Relaxed structures from a DFT study of RuCp2 adsorbed on amorphous SiO2 with 4.1 F per nm²

They can include metastable forms and reference structures, such as a clean host or a free molecule. Learned potentials proposed many of the starting structures, and made any amorphous part.

A slab (C10F6H16O54RuSi29), relaxed in r2SCAN+rVV10 with the first 34 atoms held:
116
Lattice="12.0481 0 0 -0.1842 12.0409 0 0 0 31" pbc="T T F"
H 6.495 8.504 5
H 1.397 2.37 5.221
H 5.891 4.253 5.189
H 11.44 11.547 5.236
O 0.269 11.591 5.618
O 0.771 2.226 5.933
O 8.161 3.645 6.092
H 10.633 4.226 6.212
Si 6.606 3.958 6.436
Si 6.571 8.685 6.449
Si 0.771 0.764 6.654
O 7.192 10.182 6.744
H 2.94 4.14 6.884
Si 9.444 3.98 7.027
O 5.941 2.668 7.147
O 7.549 7.546 7.092
O 5.076 8.57 7.086
O 2.237 0.405 7.21
O 6.488 5.182 7.481
O 9.145 0.083 7.704
O 11.695 0.874 7.784
O 9.067 5.368 7.81
O 3.884 10.753 7.875
O 9.703 2.679 7.951
Si 7.654 6.183 7.968
Si 7.948 10.878 8
Si 3.326 0.06 8.346
Si 10.2 1.178 8.301
Si 4.285 9.267 8.312
O 8.806 9.659 8.647
O 2.967 8.441 8.835
O 6.863 11.426 9.101
O 5.329 9.28 9.562
O 2.308 11.819 9.685
Si 3.011 4.298 8.328
O 3.007 5.893 8.471
O 4.472 1.163 8.66
Si 5.359 2.516 8.661
O 4.379 3.746 8.989
O 1.797 3.59 9.136
O 7.307 6.46 9.517
Si 2.847 7.025 9.581
O 6.54 2.628 9.779
O 10.351 1.102 9.903
Si 9.185 9.482 10.222
O 1.406 6.793 10.295
O 10.666 10.022 10.494
O 11.742 3.284 10.564
O 4.129 7.038 10.588
Si 1.313 3.313 10.661
O 9.008 7.966 10.737
Si 7.104 11.498 10.708
O 9.052 3.184 10.762
Si 10.465 2.368 10.918
Si 4.972 8.4 10.924
Si 7.614 2.45 10.975
Si 7.665 7.085 10.954
Si 2.005 0.288 11.136
O 7.955 0.874 11.052
O 8.151 10.354 11.098
O 1.971 1.921 11.197
O 0.319 11.817 11.352
O 6.408 7.953 11.522
O 1.739 4.574 11.621
O 5.851 11.358 11.73
Si 1.199 6.108 11.758
Si 11.414 10.609 11.8
O 4.004 9.261 11.885
O 7.986 5.922 12.021
O 0.231 9.352 12.335
O 2.751 11.61 12.251
O 10.729 1.83 12.408
O 11.736 6.067 12.378
O 7.093 2.82 12.469
O 1.937 7.19 12.732
O 10.359 11.253 12.867
Si 3.358 10.284 12.967
H 3.585 2.367 13.444
Si 1.139 8.483 13.358
Si 5.899 11.383 13.373
Si 10.262 0.704 13.458
Si 8.548 5.677 13.499
F 9.198 4.241 13.568
O 8.734 1.056 13.83
Si 7.373 1.926 13.806
O 6.187 0.842 13.927
H 1.083 3.32 13.86
Si 11.3 6.489 13.901
O 9.705 6.725 13.906
O 2.268 9.503 13.885
F 7.124 10.525 13.854
O 4.547 10.749 13.945
C 3.025 2.31 14.365
H 4.544 5.839 14.351
O 0.068 7.809 14.386
F 7.38 5.761 14.533
C 1.705 2.817 14.583
F 11.106 0.835 14.772
F 11.639 5.312 14.885
F 7.31 2.872 15.05
C 4.187 5.633 15.349
H 2.132 6.535 15.363
C 3.473 1.713 15.585
H 4.427 1.239 15.745
C 1.342 2.54 15.936
Ru 3.093 3.833 15.922
C 2.914 6.003 15.879
H 5.905 4.552 16.289
H 0.402 2.794 16.399
C 4.91 4.954 16.378
C 2.432 1.855 16.553
C 2.846 5.554 17.232
C 4.081 4.905 17.54
H 2.464 1.504 17.573
H 2.011 5.686 17.902
H 4.343 4.458 18.486

A slab (C10F6H16O54RuSi29), relaxed in r2SCAN+rVV10 with the first 34 atoms held:
116
Lattice="12.0481 0 0 -0.1842 12.0409 0 0 0 31" pbc="T T F"
H 6.495 8.504 5
H 1.397 2.37 5.221
H 5.891 4.253 5.189
H 11.44 11.547 5.236
O 0.269 11.591 5.618
O 0.771 2.226 5.933
O 8.161 3.645 6.092
H 10.633 4.226 6.212
Si 6.606 3.958 6.436
Si 6.571 8.685 6.449
Si 0.771 0.764 6.654
O 7.192 10.182 6.744
H 2.94 4.14 6.884
Si 9.444 3.98 7.027
O 5.941 2.668 7.147
O 7.549 7.546 7.092
O 5.076 8.57 7.086
O 2.237 0.405 7.21
O 6.488 5.182 7.481
O 9.145 0.083 7.704
O 11.695 0.874 7.784
O 9.067 5.368 7.81
O 3.884 10.753 7.875
O 9.703 2.679 7.951
Si 7.654 6.183 7.968
Si 7.948 10.878 8
Si 3.326 0.06 8.346
Si 10.2 1.178 8.301
Si 4.285 9.267 8.312
O 8.806 9.659 8.647
O 2.967 8.441 8.835
O 6.863 11.426 9.101
O 5.329 9.28 9.562
O 2.308 11.819 9.685
Si 3.006 4.301 8.33
O 2.989 5.894 8.487
O 4.471 1.165 8.66
Si 5.356 2.519 8.662
O 4.378 3.751 8.985
O 1.793 3.588 9.131
O 7.298 6.464 9.514
Si 2.836 7.031 9.594
O 6.53 2.625 9.793
O 10.347 1.104 9.902
Si 9.185 9.478 10.221
O 1.402 6.816 10.326
O 11.73 3.299 10.544
O 10.665 10.015 10.496
O 4.123 7.043 10.595
Si 1.302 3.322 10.656
O 9.002 7.962 10.736
Si 7.106 11.495 10.708
O 9.045 3.185 10.765
Si 10.463 2.377 10.909
Si 4.966 8.405 10.924
Si 7.611 2.445 10.984
Si 7.653 7.088 10.951
Si 2.001 0.296 11.128
O 7.958 0.871 11.057
O 8.154 10.353 11.099
O 1.952 1.923 11.176
O 0.32 11.814 11.346
O 6.403 7.963 11.524
O 1.723 4.581 11.612
O 5.857 11.352 11.735
Si 1.196 6.111 11.785
Si 11.421 10.603 11.796
O 3.997 9.273 11.88
O 7.958 5.92 12.018
O 0.248 9.35 12.322
O 2.747 11.628 12.255
O 10.745 1.836 12.394
O 11.736 6.075 12.418
O 7.107 2.801 12.489
O 1.94 7.19 12.764
O 10.381 11.253 12.876
Si 3.358 10.297 12.963
H 4.264 2.156 13.323
Si 1.143 8.491 13.366
Si 5.918 11.359 13.377
Si 10.305 0.713 13.454
Si 8.527 5.714 13.499
F 9.194 4.288 13.591
Si 7.413 1.911 13.826
F 7.119 10.46 13.847
O 8.787 1.062 13.86
C 3.528 2.727 13.865
Si 11.264 6.541 13.915
O 9.669 6.794 13.867
O 2.269 9.521 13.888
O 4.546 10.76 13.944
O 6.253 0.802 13.953
H 4.475 4.752 14.03
H 1.884 1.239 14.212
C 3.637 4.103 14.236
C 2.264 2.243 14.324
O 0.055 7.848 14.395
F 7.361 5.799 14.536
F 11.199 0.861 14.739
C 2.435 4.468 14.921
C 1.586 3.317 14.974
F 11.522 5.402 14.964
F 7.342 2.865 15.064
H 2.214 5.438 15.341
H 0.61 3.265 15.428
Ru 3.435 2.891 16.037
H 5.715 1.133 16.549
C 4.981 1.74 17.053
H 5.981 3.738 17.19
H 3.295 0.306 17.39
C 5.122 3.119 17.397
C 3.698 1.3 17.5
C 3.044 2.408 18.121
C 3.925 3.531 18.058
H 3.721 4.518 18.443
H 2.059 2.398 18.561

A slab (C10F6H16O54RuSi29), relaxed in r2SCAN+rVV10 with the first 34 atoms held:
116
Lattice="12.0481 0 0 -0.1842 12.0409 0 0 0 31" pbc="T T F"
H 6.495 8.504 5
H 1.397 2.37 5.221
H 5.891 4.253 5.189
H 11.44 11.547 5.236
O 0.269 11.591 5.618
O 0.771 2.226 5.933
O 8.161 3.645 6.092
H 10.633 4.226 6.212
Si 6.606 3.958 6.436
Si 6.571 8.685 6.449
Si 0.771 0.764 6.654
O 7.192 10.182 6.744
H 2.94 4.14 6.884
Si 9.444 3.98 7.027
O 5.941 2.668 7.147
O 7.549 7.546 7.092
O 5.076 8.57 7.086
O 2.237 0.405 7.21
O 6.488 5.182 7.481
O 9.145 0.083 7.704
O 11.695 0.874 7.784
O 9.067 5.368 7.81
O 3.884 10.753 7.875
O 9.703 2.679 7.951
Si 7.654 6.183 7.968
Si 7.948 10.878 8
Si 3.326 0.06 8.346
Si 10.2 1.178 8.301
Si 4.285 9.267 8.312
O 8.806 9.659 8.647
O 2.967 8.441 8.835
O 6.863 11.426 9.101
O 5.329 9.28 9.562
O 2.308 11.819 9.685
Si 3.005 4.301 8.33
O 2.989 5.894 8.487
O 4.471 1.165 8.66
Si 5.356 2.519 8.662
O 4.378 3.751 8.985
O 1.792 3.589 9.131
O 7.299 6.464 9.514
Si 2.836 7.031 9.594
O 6.53 2.625 9.793
O 10.347 1.104 9.903
Si 9.185 9.478 10.221
O 1.402 6.816 10.327
O 11.73 3.299 10.545
O 10.665 10.016 10.496
O 4.124 7.043 10.595
Si 1.302 3.322 10.656
O 9.002 7.962 10.736
Si 7.106 11.495 10.708
O 9.044 3.185 10.765
Si 10.463 2.377 10.909
Si 4.966 8.405 10.924
Si 7.611 2.445 10.984
Si 7.653 7.088 10.952
Si 2.001 0.296 11.128
O 7.957 0.871 11.058
O 8.154 10.353 11.099
O 1.952 1.922 11.175
O 0.319 11.814 11.346
O 6.403 7.963 11.524
O 1.723 4.581 11.614
O 5.857 11.351 11.734
Si 1.196 6.111 11.786
Si 11.421 10.603 11.796
O 3.997 9.272 11.88
O 7.958 5.919 12.018
O 0.248 9.351 12.322
O 2.747 11.628 12.255
O 10.744 1.836 12.395
O 11.736 6.075 12.417
O 7.107 2.802 12.489
O 1.939 7.19 12.765
O 10.381 11.253 12.877
Si 3.357 10.297 12.963
H 4.249 2.142 13.32
Si 1.142 8.491 13.366
Si 5.917 11.358 13.376
Si 10.304 0.713 13.455
Si 8.526 5.714 13.499
F 9.193 4.287 13.593
Si 7.411 1.912 13.826
F 7.119 10.461 13.847
O 8.786 1.062 13.861
C 3.515 2.713 13.868
Si 11.264 6.541 13.915
O 9.669 6.794 13.868
O 2.269 9.52 13.888
O 4.546 10.759 13.944
O 6.252 0.802 13.95
H 4.48 4.727 14.065
H 1.857 1.234 14.188
C 2.246 2.233 14.315
C 3.635 4.082 14.258
O 0.054 7.848 14.395
F 7.36 5.8 14.536
F 11.197 0.861 14.739
C 2.435 4.448 14.944
C 1.575 3.305 14.978
F 11.523 5.401 14.964
F 7.337 2.864 15.064
H 0.597 3.255 15.427
H 2.22 5.414 15.376
Ru 3.416 2.845 16.04
H 5.693 1.076 16.529
C 4.955 1.672 17.042
H 5.955 3.666 17.228
H 3.266 0.232 17.336
C 5.095 3.044 17.416
C 3.669 1.224 17.471
C 3.011 2.318 18.111
C 3.893 3.442 18.078
H 2.023 2.299 18.544
H 3.687 4.421 18.483

A slab (C10F6H16O54RuSi29), relaxed in r2SCAN+rVV10 with the first 34 atoms held:
116
Lattice="12.0481 0 0 -0.1842 12.0409 0 0 0 31" pbc="T T F"
H 6.495 8.504 5
H 1.397 2.37 5.221
H 5.891 4.253 5.189
H 11.44 11.547 5.236
O 0.269 11.591 5.618
O 0.771 2.226 5.933
O 8.161 3.645 6.092
H 10.633 4.226 6.212
Si 6.606 3.958 6.436
Si 6.571 8.685 6.449
Si 0.771 0.764 6.654
O 7.192 10.182 6.744
H 2.94 4.14 6.884
Si 9.444 3.98 7.027
O 5.941 2.668 7.147
O 7.549 7.546 7.092
O 5.076 8.57 7.086
O 2.237 0.405 7.21
O 6.488 5.182 7.481
O 9.145 0.083 7.704
O 11.695 0.874 7.784
O 9.067 5.368 7.81
O 3.884 10.753 7.875
O 9.703 2.679 7.951
Si 7.654 6.183 7.968
Si 7.948 10.878 8
Si 3.326 0.06 8.346
Si 10.2 1.178 8.301
Si 4.285 9.267 8.312
O 8.806 9.659 8.647
O 2.967 8.441 8.835
O 6.863 11.426 9.101
O 5.329 9.28 9.562
O 2.308 11.819 9.685
Si 3.004 4.302 8.33
O 2.989 5.895 8.485
O 4.472 1.164 8.659
Si 5.355 2.519 8.662
O 4.375 3.75 8.985
O 1.789 3.593 9.132
O 7.298 6.465 9.514
Si 2.837 7.031 9.594
O 6.53 2.628 9.791
O 10.345 1.103 9.903
Si 9.186 9.479 10.221
O 1.403 6.816 10.327
O 11.73 3.297 10.547
O 10.666 10.016 10.496
O 4.125 7.042 10.594
Si 1.302 3.323 10.657
O 9.001 7.963 10.737
Si 7.105 11.495 10.707
O 9.044 3.184 10.766
Si 10.462 2.375 10.911
Si 4.966 8.405 10.924
Si 7.609 2.447 10.984
Si 7.653 7.088 10.951
Si 2.001 0.296 11.127
O 7.951 0.872 11.058
O 8.157 10.356 11.099
O 1.954 1.923 11.17
O 0.318 11.817 11.345
O 6.403 7.964 11.524
O 1.722 4.581 11.617
O 5.855 11.344 11.731
Si 1.194 6.112 11.785
Si 11.421 10.604 11.796
O 3.992 9.27 11.878
O 7.959 5.919 12.016
O 0.252 9.354 12.32
O 2.746 11.626 12.255
O 10.742 1.834 12.396
O 11.732 6.078 12.413
O 7.104 2.807 12.488
O 1.937 7.188 12.767
O 10.381 11.253 12.877
Si 3.356 10.295 12.962
H 4.193 2.083 13.309
Si 1.141 8.491 13.366
Si 5.915 11.356 13.373
Si 10.297 0.712 13.455
Si 8.524 5.712 13.499
F 9.189 4.284 13.594
Si 7.404 1.912 13.823
F 7.121 10.465 13.847
O 6.244 0.803 13.939
O 8.778 1.062 13.855
C 3.473 2.655 13.873
Si 11.262 6.542 13.912
O 9.666 6.79 13.869
O 2.268 9.519 13.89
O 4.546 10.753 13.942
H 1.755 1.228 14.106
H 4.511 4.619 14.178
C 2.18 2.204 14.283
C 3.64 3.998 14.33
O 0.048 7.852 14.392
F 7.355 5.798 14.533
F 11.182 0.858 14.746
C 1.542 3.268 14.989
C 2.445 4.378 15.02
F 11.53 5.402 14.958
F 7.321 2.859 15.065
H 0.558 3.234 15.425
H 2.26 5.331 15.493
Ru 3.352 2.684 16.046
H 5.655 0.932 16.467
C 4.888 1.469 17.002
H 3.044 12.012 17.127
C 3.601 0.959 17.352
H 5.833 3.463 17.376
C 4.982 2.809 17.487
C 2.898 1.984 18.055
C 3.752 3.127 18.139
H 1.898 1.909 18.453
H 3.509 4.065 18.613
